Relaxed structures from a DFT study of Ge on Al's site next to a vacancy of O in Al2O3 (R-3c)

They can include metastable forms, forms that only their symmetry keeps from distorting, and reference structures, such as a clean host or a free molecule. Many lattices were held, and may come from another functional. Learned potentials proposed many of the starting structures, and made any amorphous part.

A supercell with the defect (151 Al, 1 Ge and 227 O atoms, charge -1), relaxed in r2SCAN:
379
Lattice="4.7596 8.2438 12.9963 -4.7596 8.2438 -12.9963 -11.8989 6.8698 8.6642" pbc="T T T"
Al -4.76 8.245 -11.071
Al -7.138 9.618 -10.59
O -5.489 9.504 -9.749
Al -9.518 10.992 -8.905
Al -4.761 8.244 -8.423
O -3.839 6.869 -7.584
O -6.413 8.131 -7.582
O -4.034 9.72 -7.581
O -6.226 10.98 -7.591
Al -7.141 9.617 -6.739
Al -2.379 6.871 -6.258
Al -9.523 10.99 -6.259
Al -4.766 10.997 -6.252
O -3.302 5.505 -5.413
O -5.491 6.76 -5.415
O -3.108 8.343 -5.412
O -7.87 8.352 -5.415
O -5.686 9.612 -5.414
O -3.111 10.846 -5.409
O -7.884 10.868 -5.411
O -5.567 12.439 -5.425
O -10.25 12.477 -5.414
O -12.816 13.741 -5.412
Al -2.375 4.138 -4.571
Al -4.76 8.244 -4.574
Al -2.376 12.337 -4.57
Al -11.899 12.364 -4.573
Al -7.164 12.356 -4.575
Al -4.762 5.498 -4.091
Al -7.14 9.616 -4.091
Al -2.382 9.609 -4.094
Al -14.28 13.741 -4.087
Al -9.521 13.744 -4.092
Al -4.779 13.706 -4.088
O -1.658 2.859 -3.256
O -1.648 13.629 -3.267
O -1.649 5.387 -3.25
O -4.031 6.98 -3.248
O -6.219 8.242 -3.248
O -1.458 8.241 -3.249
O -8.79 9.505 -3.249
O -4.033 9.499 -3.246
O -11.169 11.102 -3.25
O -6.42 11.096 -3.238
O -1.651 11.095 -3.248
O -3.849 12.343 -3.203
O -13.356 12.366 -3.249
O -8.604 12.365 -3.248
O -11.17 13.629 -3.248
O -6.42 13.625 -3.242
O -13.548 15.223 -3.246
Al -7.14 6.87 -2.406
Al -2.38 6.87 -2.405
Al -9.52 10.99 -2.406
Al -4.766 10.982 -2.398
Al -11.899 15.115 -2.405
Al -7.134 15.119 -2.411
Al -2.382 4.12 -1.924
Al -4.759 8.241 -1.926
Al -11.899 12.368 -1.926
Al -7.139 12.366 -1.924
Al -2.39 12.362 -1.927
Al -14.277 16.489 -1.925
O -0.73 1.479 -1.091
O -0.73 4.008 -1.087
O -3.109 5.608 -1.083
O -5.68 6.87 -1.082
O -0.922 6.869 -1.086
O -7.867 8.134 -1.084
O -3.109 8.131 -1.082
O -10.244 9.733 -1.085
O -5.49 9.726 -1.081
O -0.729 9.729 -1.084
O -12.82 10.998 -1.088
O -8.062 10.993 -1.081
O -3.301 10.985 -1.07
O -10.248 12.256 -1.083
O -5.495 12.252 -1.071
O -0.732 12.255 -1.085
O -12.627 13.85 -1.082
O -7.869 13.852 -1.08
O -3.107 13.851 -1.08
O -15.2 15.112 -1.085
O -10.439 15.112 -1.084
O -5.678 15.115 -1.085
O -0.923 15.113 -1.084
O -12.626 16.371 -1.084
O -7.868 16.376 -1.081
Al -4.758 5.497 -0.238
Al -7.14 9.617 -0.24
Al -2.378 9.616 -0.239
Al -14.278 13.743 -0.241
Al -9.519 13.74 -0.241
Al -4.759 13.74 -0.244
Al 0.001 2.747 0.24
Al -7.139 6.869 0.242
Al -2.377 6.87 0.243
Al -9.517 10.992 0.241
Al -4.758 10.992 0.243
Al 0 10.99 0.241
Al -11.899 15.117 0.242
Al -7.14 15.114 0.239
Al -2.381 15.114 0.235
O -1.65 2.634 1.082
O -4.031 4.234 1.085
O -6.215 5.496 1.083
O -1.46 5.492 1.076
O -4.029 6.759 1.082
O -6.408 8.355 1.082
O -1.651 8.359 1.078
O -8.594 9.619 1.084
O -3.839 9.617 1.086
O -11.164 10.887 1.081
O -6.41 10.881 1.085
O -1.651 10.882 1.083
O -13.55 12.481 1.083
O -8.789 12.478 1.083
O -4.031 12.479 1.085
O -10.977 13.74 1.083
O -6.218 13.741 1.084
O -1.459 13.74 1.082
O -13.551 15.001 1.083
O -8.79 15.003 1.084
O -4.031 15.002 1.083
O -11.167 16.595 1.082
O -6.41 16.596 1.086
O -1.651 16.597 1.082
O -13.357 17.849 1.076
O -8.595 17.862 1.084
Al -2.377 4.123 1.926
Al -9.513 8.239 1.924
Al -4.759 8.243 1.927
Al 0.005 8.239 1.926
Al -11.898 12.366 1.924
Al -7.139 12.366 1.925
Al -2.379 12.366 1.924
Al -14.281 16.488 1.924
Al -9.522 16.489 1.926
Al -4.759 16.487 1.925
Al -4.759 5.495 2.408
Al 0.007 5.5 2.414
Al -11.894 9.618 2.402
Al -7.136 9.62 2.407
Al -2.38 9.617 2.407
Al -9.519 13.74 2.406
Al -4.759 13.74 2.406
Al 0 13.741 2.405
Al -11.899 17.875 2.403
Al -7.136 17.859 2.406
O -3.111 2.858 3.247
O -0.925 4.121 3.245
O -7.862 5.384 3.249
O -3.112 5.383 3.249
O -5.488 6.981 3.249
O -0.756 6.986 3.218
O -3.305 8.245 3.249
O -5.488 9.508 3.249
O -0.735 9.514 3.248
O -12.622 11.104 3.25
O -7.868 11.104 3.249
O -3.11 11.104 3.248
O -10.438 12.367 3.25
O -5.681 12.366 3.249
O -0.924 12.369 3.247
O -12.626 13.627 3.249
O -7.867 13.628 3.249
O -3.109 13.63 3.25
O -0.73 15.224 3.249
O -12.816 16.486 3.248
O -8.059 16.485 3.249
O -3.301 16.487 3.249
O -5.486 17.748 3.249
O -12.631 19.348 3.245
O -5.677 4.122 3.251
O -8.047 8.252 3.252
O -10.247 9.511 3.25
O -10.247 15.219 3.251
O -5.488 15.224 3.25
O -10.245 17.738 3.252
O -7.85 19.339 3.254
Al 0.001 2.748 4.093
Al -7.137 6.869 4.09
Al -2.381 6.868 4.091
Al -9.519 10.993 4.092
Al -4.76 10.991 4.092
Al -0.003 10.995 4.089
Al -11.899 15.115 4.089
Al -7.14 15.114 4.092
Al -2.38 15.114 4.092
Al -9.499 19.218 4.089
Al -2.379 4.121 4.575
Al -9.504 8.247 4.571
Al -4.758 8.244 4.574
Al -0.01 8.244 4.558
Al -11.895 12.367 4.573
Al -7.14 12.366 4.573
Al -2.382 12.368 4.572
Al -9.521 16.484 4.572
Al -4.759 16.488 4.573
Al -11.853 20.617 4.568
O 0.835 6.846 5.336
O -4.032 4.009 5.417
O 0.72 3.989 5.403
O -6.407 5.607 5.416
O -1.663 5.605 5.414
O -8.589 6.872 5.42
O -3.841 6.871 5.415
O -11.166 8.137 5.411
O -6.408 8.134 5.415
O -1.662 8.141 5.41
O -8.788 9.731 5.415
O -4.035 9.732 5.415
O 0.719 9.736 5.419
O -10.978 10.991 5.415
O -6.22 10.993 5.414
O -1.463 10.998 5.413
O -8.791 12.255 5.414
O -4.033 12.257 5.413
O 0.725 12.263 5.407
O -11.169 13.85 5.414
O -6.411 13.851 5.414
O -1.653 13.852 5.415
O -8.598 15.112 5.414
O -3.839 15.113 5.414
O -11.17 16.375 5.416
O -6.41 16.376 5.414
O -8.786 17.967 5.414
O -4.033 17.97 5.414
O -10.969 19.231 5.422
O -6.216 19.234 5.416
O -8.777 20.494 5.429
Al 0.008 5.485 6.247
Al -4.756 5.498 6.258
Al -11.906 9.616 6.253
Al -7.138 9.618 6.26
Al -2.384 9.621 6.258
Al -9.519 13.739 6.26
Al -4.761 13.74 6.258
Al -0.001 13.742 6.257
Al -11.899 17.863 6.257
Al -7.138 17.861 6.259
Al -7.136 6.872 6.739
Al -2.368 6.871 6.74
Al -9.521 10.991 6.741
Al -4.763 10.994 6.74
Al -0.004 10.995 6.739
Al -11.898 15.114 6.739
Al -7.14 15.113 6.74
Al -2.381 15.114 6.739
Al -9.519 19.236 6.74
Ge 2.267 7.063 7.082
O 1.306 5.286 7.625
O -3.311 5.501 7.584
O -10.241 6.763 7.596
O -5.491 6.761 7.584
O -0.723 6.764 7.582
O -7.867 8.355 7.581
O -3.111 8.355 7.582
O -10.442 9.616 7.578
O -5.682 9.617 7.58
O -0.948 9.646 7.585
O -7.868 10.88 7.579
O -3.12 10.887 7.583
O 1.651 10.931 7.562
O -10.249 12.476 7.578
O -5.49 12.479 7.579
O -0.732 12.483 7.581
O -8.061 13.739 7.578
O -3.303 13.74 7.58
O -10.248 15.002 7.579
O -5.488 15.003 7.578
O -7.869 16.598 7.579
O -10.441 17.861 7.582
O -5.682 17.86 7.58
O -7.867 19.122 7.582
O -10.242 20.716 7.595
Al -9.517 8.247 8.427
Al -4.758 8.246 8.423
Al 0.043 8.29 8.398
Al -11.899 12.364 8.426
Al -7.14 12.366 8.429
Al -2.383 12.366 8.424
Al -9.52 16.487 8.427
Al -4.761 16.487 8.423
Al -11.899 20.608 8.421
Al -7.14 9.62 8.908
Al -2.378 9.617 8.908
Al 2.328 9.632 8.886
Al -9.519 13.739 8.909
Al -4.761 13.74 8.906
Al -7.141 17.859 8.906
O -4.03 6.982 9.749
O 0.74 6.975 9.735
O -10.98 8.242 9.746
O -6.218 8.244 9.747
O -1.454 8.249 9.749
O 3.291 8.236 9.715
O -8.794 9.502 9.738
O -4.031 9.507 9.747
O -11.171 11.1 9.74
O -6.406 11.104 9.739
O -8.596 12.366 9.739
O -3.84 12.368 9.748
O -11.173 13.627 9.737
O -6.408 13.63 9.743
O -1.652 13.631 9.747
O -8.791 15.227 9.738
O -4.028 15.225 9.744
O -10.98 16.489 9.745
O -6.213 16.486 9.739
O -8.793 17.752 9.741
O -11.172 19.346 9.748
O -11.172 21.872 9.749
O 0.714 9.539 9.805
O -1.657 11.11 9.752
O 0.919 12.375 9.753
Al 2.383 6.866 10.579
Al -9.519 10.996 10.591
Al -4.764 10.993 10.592
Al -0.012 11.012 10.608
Al -7.143 15.112 10.59
Al -9.518 19.231 10.586
Al -4.759 8.245 11.072
Al 0 8.254 11.064
Al -7.149 12.371 11.083
Al -2.387 12.368 11.072
Al -9.52 16.474 11.081
Al -4.76 16.487 11.069
O 1.652 8.131 11.913
O -10.251 9.72 11.908
O -5.486 9.726 11.912
O -0.735 9.733 11.929
O -8.052 10.96 11.87
O -3.303 10.992 11.913
O 1.458 11.002 11.928
O -10.248 12.247 11.899
O -5.489 12.253 11.911
O -0.733 12.259 11.916
O -7.864 13.867 11.901
O -3.108 13.853 11.912
O -10.453 15.11 11.903
O -5.672 15.119 11.909
O -7.848 16.402 11.878
O -10.247 17.973 11.914
O -10.248 20.501 11.912
Al -7.137 17.867 12.747
Al -7.14 9.622 12.754
Al -2.383 9.621 12.758
Al 2.379 9.617 12.752
Al -4.762 13.741 12.76
Al -9.516 13.731 12.853
Al -9.515 10.99 13.226
Al -4.765 10.995 13.244
Al 0 10.99 13.244
Al -7.136 15.121 13.224
Al -9.522 19.248 13.23
O -8.723 12.423 13.961
O -8.792 15.123 13.974
O 0.923 9.616 14.082
O -6.408 10.876 14.079
O -1.65 10.882 14.083
O -4.019 12.477 14.07
O -6.202 13.747 14.068
O -4.022 15.004 14.079
O -6.403 16.609 14.076
O -8.587 17.895 14.072
Al -7.183 12.39 14.907
Al -2.381 12.366 14.923
Al -9.51 16.534 14.883
Al -4.769 13.724 15.411
O -5.608 12.316 16.242
O -8.079 16.472 16.232
O -7.591 13.617 16.291
O -5.451 15.245 16.252
Al -7.099 15.13 17.1
Al -2.378 12.366 17.57
O -6.382 13.856 18.464
Al -4.744 13.738 19.266
Al -7.128 15.104 19.739

A supercell with the defect (151 Al, 1 Ge and 228 O atoms, charge +1), relaxed in r2SCAN:
380
Lattice="4.7596 8.2438 12.9963 -4.7596 8.2438 -12.9963 -11.8989 6.8698 8.6642" pbc="T T T"
Al -4.76 8.243 -11.071
Al -7.14 9.617 -10.589
O -5.49 9.506 -9.747
Al -9.521 10.991 -8.905
Al -4.76 8.242 -8.423
O -3.837 6.87 -7.582
O -6.41 8.134 -7.581
O -4.03 9.733 -7.581
O -6.215 10.996 -7.58
Al -7.141 9.617 -6.74
Al -2.38 6.869 -6.258
Al -9.52 10.991 -6.257
Al -4.758 10.981 -6.257
O -3.302 5.494 -5.417
O -5.488 6.758 -5.415
O -7.868 8.356 -5.415
O -3.109 8.356 -5.415
O -5.68 9.618 -5.415
O -7.866 10.881 -5.416
O -3.107 10.885 -5.415
O -10.247 12.477 -5.415
O -5.478 12.482 -5.413
O -12.822 13.739 -5.416
Al -2.379 4.129 -4.572
Al -4.761 8.242 -4.573
Al -2.364 12.34 -4.554
Al -11.898 12.366 -4.573
Al -7.146 12.363 -4.572
Al -4.76 5.497 -4.091
Al -7.14 9.617 -4.091
Al -2.381 9.609 -4.09
Al -14.277 13.739 -4.09
Al -9.521 13.74 -4.091
Al -4.78 13.739 -4.069
O -4.03 9.508 -3.25
O -6.408 11.106 -3.253
O -1.649 11.103 -3.25
O -3.834 12.371 -3.258
O -1.65 13.633 -3.26
O -1.646 2.863 -3.248
O -1.651 5.384 -3.25
O -4.03 6.981 -3.25
O -6.217 8.244 -3.249
O -1.457 8.243 -3.249
O -8.79 9.507 -3.25
O -11.17 11.103 -3.249
O -13.357 12.365 -3.25
O -8.597 12.366 -3.25
O -11.17 13.628 -3.249
O -6.416 13.631 -3.248
O -13.55 15.225 -3.25
Al -7.139 6.87 -2.408
Al -2.38 6.87 -2.407
Al -9.52 10.992 -2.408
Al -4.761 10.99 -2.406
Al -11.898 15.113 -2.408
Al -7.147 15.114 -2.401
Al -2.381 4.125 -1.923
Al -4.76 8.243 -1.924
Al -11.898 12.366 -1.925
Al -7.142 12.364 -1.922
Al -2.38 12.365 -1.915
Al -14.278 16.485 -1.926
O -0.73 1.484 -1.085
O -0.729 4.011 -1.082
O -3.109 5.607 -1.083
O -5.682 6.87 -1.083
O -0.921 6.869 -1.083
O -7.869 8.132 -1.082
O -3.108 8.133 -1.083
O -10.249 9.727 -1.083
O -5.488 9.73 -1.084
O -0.729 9.729 -1.083
O -12.821 10.991 -1.084
O -8.061 10.991 -1.084
O -3.301 10.993 -1.085
O -10.248 12.254 -1.083
O -5.487 12.255 -1.087
O -0.729 12.256 -1.085
O -12.628 13.851 -1.083
O -7.868 13.851 -1.083
O -3.109 13.852 -1.087
O -15.201 15.115 -1.082
O -10.441 15.114 -1.083
O -5.68 15.113 -1.086
O -0.922 15.113 -1.087
O -12.629 16.378 -1.082
O -7.868 16.377 -1.084
Al -4.76 5.496 -0.241
Al -7.139 9.617 -0.241
Al -2.381 9.617 -0.241
Al -14.278 13.741 -0.242
Al -9.519 13.739 -0.241
Al -4.761 13.739 -0.238
Al 0 2.748 0.243
Al -7.138 6.871 0.241
Al -2.381 6.87 0.24
Al -9.517 10.993 0.241
Al -4.761 10.991 0.243
Al 0 10.992 0.243
Al -11.899 15.112 0.241
Al -7.14 15.113 0.244
Al -2.38 15.113 0.246
O -1.65 2.637 1.082
O -4.03 4.233 1.082
O -6.219 5.496 1.083
O -1.458 5.497 1.084
O -4.03 6.758 1.083
O -6.411 8.355 1.083
O -1.651 8.354 1.084
O -8.598 9.618 1.083
O -3.837 9.618 1.082
O -11.17 10.879 1.083
O -6.411 10.881 1.082
O -1.65 10.88 1.083
O -13.549 12.477 1.083
O -8.79 12.477 1.082
O -4.03 12.477 1.081
O -10.977 13.74 1.083
O -6.217 13.74 1.082
O -1.458 13.739 1.081
O -13.55 15.003 1.083
O -8.79 15.002 1.082
O -4.03 15.003 1.081
O -11.172 16.6 1.083
O -6.41 16.599 1.082
O -1.65 16.599 1.081
O -13.358 17.866 1.086
O -8.597 17.861 1.083
Al -2.382 4.121 1.923
Al -9.516 8.246 1.925
Al -4.761 8.243 1.924
Al -0.003 8.245 1.916
Al -11.898 12.368 1.924
Al -7.14 12.366 1.925
Al -2.381 12.366 1.925
Al -14.278 16.484 1.925
Al -9.517 16.486 1.924
Al -4.76 16.487 1.926
Al -4.761 5.496 2.407
Al -0.007 5.493 2.4
Al -11.892 9.624 2.407
Al -7.138 9.619 2.407
Al -2.383 9.619 2.406
Al -9.518 13.739 2.407
Al -4.76 13.74 2.409
Al -0.001 13.741 2.407
Al -11.897 17.852 2.407
Al -7.139 17.861 2.408
O -3.108 2.86 3.249
O -5.682 4.122 3.249
O -7.869 5.385 3.249
O -3.108 5.384 3.249
O -5.488 6.981 3.25
O -8.063 8.243 3.249
O -3.299 8.244 3.25
O -5.488 9.506 3.249
O -12.63 11.1 3.248
O -7.869 11.102 3.249
O -3.108 11.103 3.25
O -10.442 12.365 3.249
O -5.681 12.365 3.249
O -0.921 12.367 3.249
O -12.628 13.628 3.249
O -7.868 13.628 3.249
O -3.108 13.628 3.249
O -10.248 15.226 3.249
O -5.488 15.225 3.249
O -0.729 15.225 3.249
O -8.062 16.488 3.249
O -3.301 16.488 3.249
O -10.25 17.753 3.249
O -5.489 17.751 3.249
O -7.87 19.348 3.247
O -12.626 19.357 3.245
O -0.921 4.123 3.25
O -0.722 6.981 3.259
O -10.249 9.504 3.251
O -0.727 9.508 3.25
O -12.822 16.489 3.251
Al -0.007 2.744 4.088
Al -7.137 6.87 4.091
Al -2.385 6.87 4.088
Al -9.518 10.994 4.091
Al -4.76 10.992 4.091
Al 0 11 4.088
Al -11.897 15.112 4.091
Al -7.139 15.113 4.091
Al -2.38 15.114 4.091
Al -9.513 19.231 4.092
Al -2.387 4.118 4.568
Al -9.511 8.247 4.574
Al -4.761 8.245 4.573
Al -0.013 8.262 4.56
Al -11.898 12.367 4.573
Al -7.139 12.366 4.573
Al -2.382 12.367 4.573
Al -9.518 16.485 4.573
Al -4.76 16.487 4.574
Al -11.888 20.592 4.595
O -4.031 4.011 5.415
O 0.731 4.017 5.417
O -6.411 5.607 5.415
O -1.658 5.606 5.411
O -8.6 6.869 5.414
O -3.837 6.871 5.416
O 0.925 6.855 5.417
O -11.171 8.134 5.414
O -6.411 8.132 5.415
O -1.647 8.131 5.418
O -8.79 9.73 5.415
O -4.03 9.728 5.415
O 0.733 9.724 5.417
O -10.977 10.992 5.415
O -6.218 10.992 5.415
O -1.455 10.99 5.415
O -8.791 12.254 5.415
O -4.03 12.254 5.416
O 0.731 12.251 5.417
O -11.17 13.851 5.415
O -6.41 13.851 5.416
O -1.65 13.85 5.415
O -8.598 15.113 5.415
O -3.837 15.114 5.415
O -11.17 16.376 5.415
O -6.411 16.376 5.415
O -8.791 17.973 5.414
O -4.031 17.974 5.415
O -10.976 19.23 5.417
O -6.219 19.236 5.415
O -8.794 20.498 5.411
Al -4.762 5.495 6.256
Al -0.042 5.47 6.253
Al -11.895 9.623 6.262
Al -7.138 9.618 6.257
Al -2.384 9.619 6.257
Al -9.518 13.74 6.255
Al -4.76 13.74 6.256
Al -0.001 13.741 6.256
Al -11.896 17.855 6.262
Al -7.138 17.861 6.256
Al -7.139 6.87 6.74
Al -2.389 6.873 6.739
Ge 2.38 6.87 6.728
Al -9.518 10.993 6.739
Al -4.761 10.993 6.739
Al -0.01 10.996 6.739
Al -11.898 15.112 6.739
Al -7.139 15.114 6.738
Al -2.38 15.114 6.739
Al -9.516 19.235 6.742
O -3.298 5.496 7.581
O 1.476 5.491 7.567
O -10.249 6.758 7.579
O -5.487 6.758 7.581
O -0.721 6.751 7.577
O 1.637 8.342 7.568
O -7.869 8.355 7.581
O -3.107 8.355 7.583
O -10.441 9.618 7.581
O -5.681 9.618 7.582
O -0.919 9.614 7.581
O -7.869 10.88 7.582
O -3.107 10.879 7.582
O 1.649 10.869 7.583
O -10.248 12.477 7.582
O -5.488 12.477 7.582
O -0.729 12.476 7.582
O -8.062 13.739 7.582
O -3.302 13.739 7.582
O -10.248 15.002 7.583
O -5.489 15.002 7.582
O -7.869 16.599 7.582
O -10.441 17.862 7.582
O -5.681 17.861 7.582
O -7.868 19.124 7.581
O -10.25 20.721 7.578
Al -9.518 8.243 8.423
Al -4.762 8.243 8.424
Al -0.031 8.242 8.443
Al -11.899 12.366 8.42
Al -7.139 12.366 8.419
Al -2.381 12.368 8.423
Al -9.518 16.488 8.42
Al -4.759 16.487 8.422
Al -11.898 20.609 8.425
Al -7.139 9.617 8.904
Al -2.387 9.623 8.906
Al 2.389 9.636 8.927
Al -9.519 13.74 8.901
Al -4.759 13.74 8.904
Al -7.138 17.863 8.904
O -4.031 6.981 9.746
O 0.732 6.978 9.736
O -10.977 8.245 9.747
O -6.218 8.244 9.747
O -1.459 8.242 9.746
O 3.297 8.243 9.737
O -8.79 9.507 9.748
O -4.031 9.506 9.747
O 0.732 9.501 9.738
O -11.17 11.104 9.748
O -6.411 11.103 9.749
O -1.65 11.101 9.746
O -3.838 12.365 9.748
O 0.923 12.362 9.744
O -6.411 13.628 9.748
O -1.65 13.627 9.747
O -4.031 15.225 9.748
O -10.977 16.488 9.748
O -6.219 16.488 9.749
O -8.79 17.749 9.749
O -11.17 19.346 9.747
O -11.17 21.872 9.746
O -8.599 12.366 9.75
O -11.169 13.629 9.75
O -8.791 15.223 9.75
Al 2.379 6.87 10.596
Al -9.519 10.989 10.58
Al -4.758 10.991 10.587
Al -0.001 10.993 10.59
Al -7.137 15.115 10.579
Al -9.519 19.238 10.587
Al -4.761 8.243 11.072
Al -0.002 8.244 11.081
Al -7.134 12.362 11.064
Al -2.379 12.366 11.071
Al -9.518 16.495 11.065
Al -4.757 16.489 11.07
O 1.652 8.132 11.909
O -10.25 9.73 11.914
O -5.489 9.73 11.913
O -0.728 9.729 11.911
O -8.064 10.998 11.923
O -3.301 10.992 11.913
O 1.458 10.99 11.91
O -10.251 12.253 11.915
O -5.49 12.254 11.915
O -0.729 12.254 11.913
O -7.866 13.85 11.915
O -3.108 13.85 11.914
O -10.442 15.117 11.914
O -5.682 15.112 11.914
O -7.872 16.37 11.923
O -10.248 17.972 11.914
O -10.248 20.498 11.914
Al -9.519 13.74 12.691
Al -7.137 9.613 12.753
Al -2.379 9.617 12.756
Al 2.379 9.619 12.757
Al -4.753 13.736 12.752
Al -7.137 17.866 12.752
Al -9.528 10.971 13.225
Al -4.753 10.988 13.232
Al 0 10.993 13.239
Al -7.117 15.116 13.224
Al -9.519 19.243 13.232
O 0.922 9.618 14.078
O -6.406 10.875 14.075
O -1.651 10.88 14.078
O -8.78 12.487 14.082
O -4.035 12.477 14.081
O -6.224 13.739 14.081
O -8.805 15.007 14.082
O -4.034 15.001 14.079
O -6.414 16.596 14.082
O -8.595 17.868 14.076
Al -7.096 12.342 14.917
Al -2.379 12.365 14.921
Al -9.521 16.537 14.917
Al -4.751 13.746 15.403
O -5.691 12.373 16.247
O -7.874 13.646 16.232
O -5.493 15.224 16.246
O -8.072 16.484 16.241
Al -7.126 15.141 17.107
Al -2.379 12.366 17.57
O -6.417 13.851 18.402
Al -4.757 13.74 19.254
Al -7.139 15.114 19.745
